Relaxed structures from a DFT study of antisite disorder in NiSi (Pnma); long-range order parameter 0.75, where 1 is ordered and 0 random

They can include metastable forms, forms that only their symmetry keeps from distorting, and reference structures, such as a clean host or a free molecule. Many lattices were held, and may come from another functional. Learned potentials proposed many of the starting structures, and made any amorphous part.

A periodic cell (96 Ni and 96 Si atoms), relaxed in PBEsol with the lattice free:
192
Lattice="0.0324 0.0866 -10.7881 -9.8974 -10.7023 0.1082 -9.9007 10.7073 -0.0491" pbc="T T T"
Ni -9.575 0.941 -10.529
Si -13.938 4.621 -10.496
Si -8.896 8.072 -10.502
Si -13.585 -6.288 -10.399
Ni -7.676 2.998 -10.378
Si -9.04 4.858 -10.365
Si -13.837 -2.435 -10.318
Si -9.011 -9.694 -10.228
Si -9.093 -6.384 -10.239
Si -13.865 0.887 -10.215
Ni -7.618 -4.539 -10.08
Si -12.272 -4.312 -10.053
Si -4.35 -2.496 -10.125
Ni -7.724 -0.74 -10.002
Ni -12.545 6.426 -9.995
Ni -7.282 6.483 -9.925
Si -4.362 1.165 -9.846
Ni -12.374 2.871 -9.807
Ni -2.623 -0.639 -9.722
Ni -17.295 2.636 -9.676
Ni -2.571 2.576 -9.692
Si -8.966 -2.665 -9.586
Ni -17.308 -0.904 -9.6
Si -5.929 4.466 -9.566
Ni -12.457 -0.774 -9.485
Ni -10.058 6.573 -9.253
Ni -10.147 -4.563 -9.238
Ni -5.13 -4.474 -9.234
Ni -14.516 -4.37 -9.17
Si -14.849 2.775 -9.105
Si -9.762 9.815 -9.118
Ni -9.837 2.971 -9.018
Ni -9.948 -8.061 -8.942
Ni -10.098 -0.883 -8.868
Ni -14.853 -0.794 -8.92
Ni -5.236 -0.726 -8.917
Si -7.967 1.382 -8.873
Si -11.359 1.112 -8.792
Si -11.445 4.732 -8.828
Si -11.714 8.16 -8.74
Si -6.641 -6.14 -8.641
Ni -6.832 -2.7 -8.605
Si -11.546 -6.369 -8.508
Si -16.174 -2.682 -8.461
Ni -7.805 4.497 -8.465
Si -11.614 -2.591 -8.384
Si -16.508 0.868 -8.416
Si -1.647 1.006 -8.397
Ni -5.936 2.431 -8.424
Si -8.31 -4.455 -7.852
Si -13.396 6.379 -7.788
Si -8.315 6.662 -7.844
Si -8.106 -1.057 -7.688
Si -3.365 -0.795 -7.546
Si -3.468 2.682 -7.5
Si -12.877 2.88 -7.547
Si -8.315 -7.986 -7.36
Ni -9.721 0.985 -7.254
Ni -14.585 1.302 -7.279
Ni -14.697 4.313 -7.299
Ni -9.713 -6.097 -7.199
Si -13.171 -4.558 -7.246
Si -17.755 -0.973 -7.17
Si -13.317 -0.858 -7.155
Ni -9.842 4.87 -7.156
Ni -9.898 8.279 -7.225
Ni -9.703 -10.266 -7.093
Ni -9.731 -2.711 -7.123
Ni -4.862 -2.547 -7.143
Ni -5.071 4.563 -7.108
Ni -4.821 0.887 -6.962
Ni -14.562 -2.868 -6.944
Ni -7.231 0.741 -6.767
Ni -8.225 2.973 -6.661
Ni -12.27 4.854 -6.638
Ni -12.359 8.075 -6.5
Ni -7.243 -6.06 -6.406
Si -6.659 -3.655 -6.423
Ni -12.159 1.063 -6.394
Si -7.215 5.059 -6.39
Ni -12.19 -6.35 -6.326
Ni -2.409 0.867 -6.274
Ni -17.228 1.027 -6.265
Ni -10.453 -8.161 -6.175
Ni -17.053 -2.835 -6.201
Ni -12.189 -2.673 -6.173
Ni -15.463 -0.798 -6.167
Si -10.712 -0.813 -6.22
Si -10.596 2.923 -6.22
Si -5.868 -0.876 -5.963
Si -5.954 2.658 -5.993
Si -15.795 2.811 -6.005
Si -10.603 -4.455 -5.885
Si -10.755 6.496 -5.906
Si -0.987 -0.908 -5.805
Ni -4.797 -4.556 -5.61
Si -15.237 -4.286 -5.317
Si -8.825 1.166 -5.228
Si -8.611 -2.802 -5.083
Si -14.076 0.756 -5.105
Si -9.08 -6.336 -4.956
Si -13.652 4.285 -4.963
Si -4.053 4.35 -4.972
Si -4.134 -2.51 -4.921
Si -9.065 4.648 -4.893
Si -8.996 8.093 -4.927
Si -9.146 -9.804 -4.848
Si -4.144 0.901 -4.775
Ni -12.429 -4.622 -4.564
Ni -17.375 -0.833 -4.464
Ni -7.55 -0.736 -4.459
Ni -12.119 -0.621 -4.354
Ni -2.531 2.62 -4.442
Ni -12.539 6.332 -4.411
Ni -7.426 6.279 -4.438
Ni -7.188 -4.484 -4.341
Ni -13.962 -2.75 -4.277
Ni -2.628 -0.898 -4.277
Si -12.235 2.359 -4.333
Ni -17.342 2.678 -4.324
Ni -7.518 2.806 -4.254
Ni -9.777 -4.433 -3.753
Si -9.785 -1.013 -3.797
Ni -10.035 2.935 -3.83
Ni -9.969 -8.071 -3.696
Ni -5.123 -0.904 -3.671
Si -14.956 2.676 -3.681
Ni -5.052 2.752 -3.746
Ni -10.031 6.414 -3.696
Ni -10.034 9.809 -3.741
Ni -14.832 -0.675 -3.626
Si -11.623 -2.763 -3.508
Si -11.373 -6.257 -3.398
Si -5.028 -4.444 -3.369
Si -16.251 -2.563 -3.437
Si -6.799 -2.528 -3.206
Si -16.496 0.801 -3.173
Si -1.669 0.909 -3.214
Si -6.509 0.957 -3.174
Si -6.479 4.579 -3.247
Si -11.621 4.658 -3.189
Si -6.925 -6.212 -2.984
Ni -8.808 0.935 -3.043
Si -11.764 8.012 -3.044
Si -11.085 0.93 -2.807
Si -13.581 -4.336 -2.563
Si -18.165 -0.908 -2.251
Si -8.254 6.408 -2.31
Si -13.017 -0.833 -2.208
Si -3.357 2.783 -2.17
Si -8.342 -8.16 -2.11
Si -3.471 -0.859 -2.073
Ni -9.863 -2.496 -1.974
Si -8.181 2.914 -1.987
Ni -8.099 -4.405 -1.899
Si -13.088 2.489 -1.929
Ni -14.809 4.179 -1.878
Ni -9.803 4.589 -1.761
Ni -4.77 4.579 -1.823
Ni -13.405 6.286 -1.835
Ni -9.851 8.157 -1.784
Ni -9.827 -6.428 -1.681
Ni -14.679 -2.423 -1.737
Ni -4.863 0.92 -1.704
Ni -9.862 -9.837 -1.622
Ni -5.176 -2.511 -1.559
Ni -14.726 0.789 -1.602
Si -8.798 -0.571 -1.391
Ni -12.209 -5.74 -1.307
Ni -12.238 -2.899 -1.19
Ni -17.147 -2.604 -1.07
Ni -7.25 4.811 -1.07
Ni -17.262 0.796 -0.96
Ni -7.291 1.011 -0.979
Ni -2.509 0.956 -0.975
Ni -12.184 4.344 -1.007
Ni -7.347 -6.524 -0.834
Si -10.269 -4.385 -0.834
Si -7.466 -2.584 -0.807
Ni -2.511 -2.451 -0.775
Si -10.916 6.375 -0.756
Si -5.798 -4.605 -0.694
Ni -12.024 0.822 -0.734
Si -15.506 -4.282 -0.598
Si -15.754 2.527 -0.587
Si -10.958 -8 -0.477
Si -0.971 -0.794 -0.538
Si -10.549 2.787 -0.473
Si -15.702 -0.881 -0.374
Si -5.8 -0.646 -0.355
Si -10.876 -1.191 -0.304
Ni -5.337 2.763 -0.217

A periodic cell (96 Ni and 96 Si atoms), relaxed in PBEsol with the lattice free:
192
Lattice="0.0357 0.0789 -10.7684 -9.9212 -10.6731 0.1036 -9.9276 10.6811 -0.0387" pbc="T T T"
Ni -9.581 0.916 -10.491
Si -13.96 4.596 -10.495
Si -8.911 8.033 -10.484
Si -13.644 -6.378 -10.378
Ni -7.837 2.976 -10.376
Si -13.892 -2.457 -10.283
Si -9.076 4.894 -10.321
Si -9.036 -9.66 -10.207
Si -9.108 -6.349 -10.235
Si -13.899 0.89 -10.206
Ni -7.622 -4.536 -10.061
Si -12.32 -4.352 -10.014
Si -4.412 -2.469 -10.045
Ni -7.725 -0.739 -9.977
Si -4.361 1.268 -9.99
Ni -12.583 6.396 -9.97
Ni -7.284 6.475 -9.888
Ni -12.397 2.855 -9.78
Ni -2.666 -0.572 -9.711
Ni -17.346 2.643 -9.657
Si -8.974 -2.66 -9.576
Ni -17.335 -0.93 -9.584
Ni -2.497 2.553 -9.637
Si -5.974 4.432 -9.562
Ni -12.489 -0.798 -9.496
Ni -10.167 -4.542 -9.208
Ni -5.132 -4.495 -9.223
Ni -10.108 6.58 -9.209
Ni -14.549 -4.405 -9.139
Si -14.877 2.784 -9.093
Si -9.742 9.777 -9.096
Ni -9.948 -8.017 -8.921
Ni -14.892 -0.788 -8.92
Ni -5.245 -0.608 -8.917
Ni -9.89 2.956 -8.946
Ni -10.121 -0.901 -8.839
Si -11.396 1.083 -8.77
Si -8.008 1.366 -8.839
Si -11.474 4.719 -8.797
Si -11.77 8.178 -8.761
Si -6.662 -6.125 -8.602
Ni -6.798 -2.683 -8.638
Si -11.539 -6.35 -8.452
Ni -5.958 2.363 -8.462
Si -16.186 -2.689 -8.42
Si -11.662 -2.602 -8.375
Si -16.557 0.865 -8.418
Ni -7.831 4.487 -8.448
Si -1.598 0.99 -8.339
Si -8.313 -4.411 -7.829
Si -13.422 6.35 -7.772
Si -8.343 6.658 -7.815
Si -8.135 -1.124 -7.644
Si -3.377 -0.764 -7.54
Si -3.46 2.674 -7.486
Si -12.906 2.876 -7.526
Si -8.308 -7.957 -7.345
Ni -14.627 1.291 -7.286
Ni -14.729 4.29 -7.269
Ni -9.699 -6.064 -7.161
Si -13.203 -4.603 -7.21
Ni -4.848 -2.536 -7.167
Si -17.767 -0.997 -7.154
Si -13.352 -0.87 -7.164
Ni -9.757 0.958 -7.227
Ni -9.935 8.279 -7.221
Ni -9.692 -10.298 -7.066
Ni -9.799 -2.727 -7.101
Ni -5.135 4.524 -7.147
Ni -9.863 4.85 -7.122
Ni -14.578 -2.907 -6.909
Ni -4.829 0.906 -6.917
Ni -7.242 0.695 -6.772
Ni -8.241 2.93 -6.678
Ni -12.298 4.844 -6.605
Ni -2.462 -2.625 -6.468
Ni -7.24 -6.047 -6.371
Si -6.641 -3.636 -6.422
Ni -12.202 1.055 -6.383
Si -7.264 5.028 -6.361
Ni -12.172 -6.361 -6.269
Ni -17.26 1.013 -6.259
Ni -10.448 -8.177 -6.213
Ni -17.066 -2.848 -6.164
Ni -12.223 -2.67 -6.159
Ni -15.49 -0.827 -6.161
Si -10.763 -0.819 -6.193
Ni -2.415 0.86 -6.235
Si -10.619 2.895 -6.191
Si -5.857 -0.883 -5.955
Si -5.984 2.647 -5.993
Si -15.813 2.785 -5.973
Si -10.775 6.495 -5.9
Si -10.64 -4.449 -5.843
Si -1 -0.919 -5.784
Ni -4.796 -4.557 -5.596
Si -15.272 -4.313 -5.283
Si -8.825 1.157 -5.222
Si -8.63 -2.794 -5.093
Si -14.122 0.73 -5.118
Si -4.081 4.313 -5.01
Si -9.085 -6.295 -4.927
Si -4.132 -2.509 -4.935
Si -13.67 4.26 -4.916
Si -9.12 4.641 -4.869
Si -9.011 8.072 -4.92
Si -9.158 -9.785 -4.838
Si -4.151 0.894 -4.739
Ni -12.493 -4.603 -4.559
Ni -17.415 -0.836 -4.455
Ni -7.555 -0.74 -4.461
Ni -2.541 2.612 -4.428
Ni -7.448 6.247 -4.414
Ni -12.558 6.313 -4.412
Ni -7.464 -8.007 -4.288
Ni -7.201 -4.457 -4.342
Ni -14.019 -2.732 -4.273
Ni -2.635 -0.912 -4.251
Ni -12.159 -0.586 -4.319
Si -12.262 2.296 -4.3
Ni -7.541 2.821 -4.258
Si -9.805 -1.016 -3.801
Ni -10.066 2.92 -3.804
Ni -10.002 -8.038 -3.717
Ni -9.808 -4.407 -3.727
Ni -5.13 -0.916 -3.66
Ni -5.07 2.746 -3.734
Ni -10.058 6.412 -3.681
Ni -10.061 9.776 -3.718
Ni -14.881 -0.656 -3.6
Si -14.977 2.617 -3.646
Si -11.682 -2.738 -3.493
Si -11.418 -6.227 -3.397
Si -5.038 -4.396 -3.353
Si -16.293 -2.558 -3.425
Si -6.826 -2.519 -3.181
Si -16.574 0.804 -3.164
Si -1.666 0.901 -3.217
Si -6.524 0.956 -3.176
Si -11.64 4.644 -3.176
Si -6.483 4.569 -3.224
Si -6.917 -6.195 -3.006
Ni -8.818 0.926 -3.042
Si -11.814 7.975 -2.996
Si -11.084 0.922 -2.755
Si -13.612 -4.312 -2.545
Si -8.282 6.388 -2.294
Si -18.217 -0.906 -2.235
Si -13.065 -0.806 -2.178
Si -3.352 2.786 -2.191
Si -8.378 -8.124 -2.129
Si -3.481 -0.855 -2.055
Ni -9.912 -2.487 -1.978
Si -8.183 2.91 -1.996
Ni -8.122 -4.375 -1.901
Si -13.094 2.467 -1.894
Ni -14.829 4.179 -1.899
Ni -13.354 6.268 -1.881
Ni -4.772 4.574 -1.817
Ni -9.884 8.14 -1.766
Ni -9.861 -6.391 -1.694
Ni -14.719 -2.413 -1.729
Ni -4.861 0.941 -1.713
Ni -9.819 4.577 -1.741
Ni -9.894 -9.808 -1.618
Ni -14.791 0.838 -1.614
Ni -5.163 -2.533 -1.545
Si -8.797 -0.586 -1.393
Ni -12.249 -5.737 -1.284
Ni -12.285 -2.871 -1.164
Ni -17.183 -2.601 -1.067
Ni -17.325 0.81 -0.952
Ni -7.303 1.002 -0.986
Ni -2.506 0.971 -0.975
Ni -12.19 4.321 -0.992
Ni -7.27 4.802 -1.045
Ni -7.376 -6.495 -0.865
Si -10.315 -4.361 -0.824
Si -7.444 -2.589 -0.78
Si -5.806 -4.615 -0.698
Ni -2.548 -2.43 -0.724
Ni -12.023 0.814 -0.689
Si -10.953 6.367 -0.747
Si -15.539 -4.274 -0.589
Si -15.807 2.551 -0.577
Si -10.981 -7.96 -0.483
Si -0.98 -0.789 -0.512
Si -15.744 -0.858 -0.39
Si -5.805 -0.641 -0.374
Si -10.532 2.784 -0.429
Si -10.87 -1.196 -0.291
Ni -5.559 2.805 -0.329

A periodic cell (96 Ni and 96 Si atoms), relaxed in PBEsol with the lattice free:
192
Lattice="4.9544 0.012 -11.0208 9.9119 7.0539 5.5056 4.9377 -14.0813 0.0044" pbc="T T T"
Ni 7.219 -4.486 -10.094
Si 7.243 -7.886 -9.935
Ni 5.826 0.814 -9.687
Ni 9.744 -7.868 -9.339
Ni 9.877 -4.522 -9.349
Si 8.3 0.846 -9.304
Ni 9.752 -11.138 -9.208
Si 8.408 -2.768 -9.237
Si 13.183 -9.699 -8.825
Si 8.19 -6.056 -8.725
Si 8.13 -9.641 -8.647
Si 11.586 -1.199 -8.18
Si 6.006 -0.723 -7.976
Si 11.647 -11.61 -7.929
Si 6.187 -4.495 -7.915
Ni 8.201 -0.979 -7.893
Si 11.463 -7.875 -7.82
Si 11.649 -4.415 -7.791
Si 6.293 -7.934 -7.6
Ni 9.915 0.88 -7.524
Ni 9.877 -2.769 -7.354
Ni 9.859 -6.189 -7.26
Si 9.986 -9.832 -7.154
Ni 9.939 -12.945 -7.129
Ni 5.146 -2.575 -6.942
Si 14.43 -8.627 -6.834
Ni 12.359 -9.709 -6.677
Ni 13.942 -4.558 -6.737
Ni 12.455 -2.601 -6.71
Ni 7.324 -6.174 -6.57
Ni 12.238 -6.244 -6.573
Si 7.413 -2.641 -6.607
Si 12.082 0.574 -6.583
Ni 7.452 -9.66 -6.477
Ni 7.481 0.906 -6.458
Si 13.635 2.715 -6.377
Ni 11.33 2.754 -6.269
Si 14.025 -0.998 -6.2
Si 9.03 2.591 -6.224
Si 8.924 -4.495 -6.062
Si 8.953 -7.853 -5.993
Si 4.216 -4.321 -5.88
Si 4.175 -0.7 -5.947
Si 9.201 -0.593 -5.93
Si 9.008 -11.447 -5.732
Si 14.144 -6.391 -5.462
Si 15.289 -3.106 -5.392
Si 15.616 4.206 -5.413
Si 16.547 -6.195 -5.312
Si 10.837 -2.803 -5.213
Si 15.489 0.924 -5.216
Si 10.929 4.824 -5.095
Si 5.764 -9.663 -5.002
Si 10.71 -6.189 -4.99
Si 5.718 -6.28 -4.911
Si 10.878 -9.64 -4.84
Si 6.009 0.952 -4.799
Si 14.488 6.132 -4.773
Si 5.817 -2.707 -4.685
Ni 12.49 -7.896 -4.552
Ni 12.377 -4.503 -4.637
Ni 7.36 -1.08 -4.617
Ni 12.313 -0.921 -4.62
Ni 7.497 2.878 -4.619
Ni 7.299 -7.942 -4.488
Ni 7.321 -4.588 -4.414
Ni 17.18 -4.21 -4.41
Ni 2.438 -0.793 -4.408
Ni 7.325 -11.362 -4.327
Ni 14.545 2.67 -4.178
Si 12.301 2.789 -4.153
Ni 17.333 -7.908 -4.07
Si 10.742 0.754 -4.129
Ni 14.863 -1.101 -4.032
Ni 10.051 2.892 -4.045
Ni 9.796 -4.399 -3.887
Ni 9.832 -1.283 -3.933
Ni 9.867 -7.933 -3.811
Ni 14.814 -4.671 -3.842
Ni 4.762 -8.038 -3.742
Ni 4.902 -4.528 -3.696
Ni 4.929 -0.82 -3.731
Ni 9.907 -11.4 -3.64
Ni 14.897 -7.635 -3.641
Ni 8.411 0.879 -3.631
Si 13.494 0.703 -3.526
Si 13.283 -2.767 -3.396
Si 3.307 -2.697 -3.413
Si 13.577 -9.577 -3.261
Si 8.225 -2.78 -3.28
Si 8.309 -9.614 -3.22
Si 8.312 -6.251 -3.215
Si 13.222 -6.118 -3.171
Si 18.211 -5.963 -3.197
Si 3.367 0.939 -3.203
Si 13.49 4.52 -3.015
Si 11.637 -7.93 -2.358
Si 11.417 -4.339 -2.38
Si 6.77 -0.772 -2.37
Si 6.905 2.56 -2.444
Si 6.5 -7.963 -2.288
Si 11.449 -1.018 -2.335
Si 16.365 -4.393 -2.178
Si 1.833 -0.941 -2.175
Si 6.542 -11.353 -2.13
Si 6.673 -4.503 -2.087
Si 16.376 -7.925 -1.882
Si 11.049 3.202 -1.922
Ni 10.028 -9.599 -1.773
Ni 10.015 -6.302 -1.792
Ni 4.973 -6.197 -1.791
Ni 5.056 -2.731 -1.826
Ni 9.946 -2.653 -1.803
Ni 5.108 0.92 -1.776
Ni 10.141 0.925 -1.757
Ni 4.984 -9.662 -1.669
Ni 14.838 -2.662 -1.737
Ni 14.889 -6.142 -1.512
Ni 14.671 0.842 -1.543
Si 12.396 1.186 -1.297
Ni 12.56 -9.754 -1.186
Ni 12.382 -5.927 -1.178
Ni 2.582 -2.821 -1.141
Ni 12.347 -2.671 -1.082
Ni 7.521 -2.578 -1.123
Ni 7.599 0.901 -1.125
Ni 7.522 -9.571 -0.996
Ni 7.507 -6.369 -1.037
Ni 2.515 0.929 -0.983
Ni 17.376 -6.058 -0.911
Ni 12.629 4.497 -0.856
Si 9.042 -11.386 -0.67
Si 4.146 -0.94 -0.75
Si 9.105 -0.842 -0.677
Si 13.959 -8.046 -0.608
Si 4.109 -7.867 -0.585
Si 4.109 -4.463 -0.558
Ni 9.009 -4.44 -0.467
Si 9.107 2.645 -0.517
Si 9.145 -7.919 -0.39
Si 13.908 -4.304 -0.446
Si 13.8 -1.003 -0.431
Ni 11.474 -7.796 0.037
Ni 10.472 4.417 0.084
Si 10.857 -9.908 0.339
Si 5.743 -6.268 0.412
Si 10.691 -5.725 0.364
Si 5.862 0.895 0.398
Si 5.81 -9.593 0.498
Si 6.004 -2.849 0.5
Si 10.397 -2.844 0.517
Si 10.863 0.774 0.575
Ni 2.348 -1.07 0.712
Ni 7.311 -0.861 0.712
Ni 13.568 -6.291 0.792
Si 15.777 -6.103 0.774
Ni 7.353 -11.331 0.911
Ni 7.36 2.523 0.925
Ni 12.308 2.545 0.952
Ni 7.415 -7.85 1.074
Ni 7.404 -5.008 1.131
Ni 12.242 -4.18 1.074
Ni 12.192 -1.292 1.159
Ni 8.257 4.784 1.285
Ni 4.912 -0.951 1.418
Ni 9.752 -0.875 1.593
Ni 4.902 2.652 1.612
Ni 9.757 2.532 1.696
Ni 14.783 -4.192 1.782
Ni 8.159 -2.872 1.771
Ni 10.011 -8.373 1.949
Si 8.221 0.781 1.989
Ni 9.917 -4.595 2.064
Si 13.175 0.754 2.159
Si 12.236 -7.454 2.279
Ni 14.714 -7.61 2.431
Si 8.601 -6.393 2.494
Si 12.985 -2.914 2.675
Si 6.709 3.804 2.772
Ni 13.381 -5.57 3.13
Si 11.484 2.603 3.097
Si 9.536 4.382 3.128
Si 11.386 -0.774 3.221
Ni 10.004 -2.53 3.433
Ni 10.597 -6.625 3.644
Ni 9.739 0.878 3.681
Ni 11.535 -4.422 4.079
Ni 12.349 0.921 4.384
Ni 13.007 -7.603 4.483
Si 15.058 -6.33 4.468
Ni 12.323 -2.257 4.758
Si 13.801 -4.24 5.036
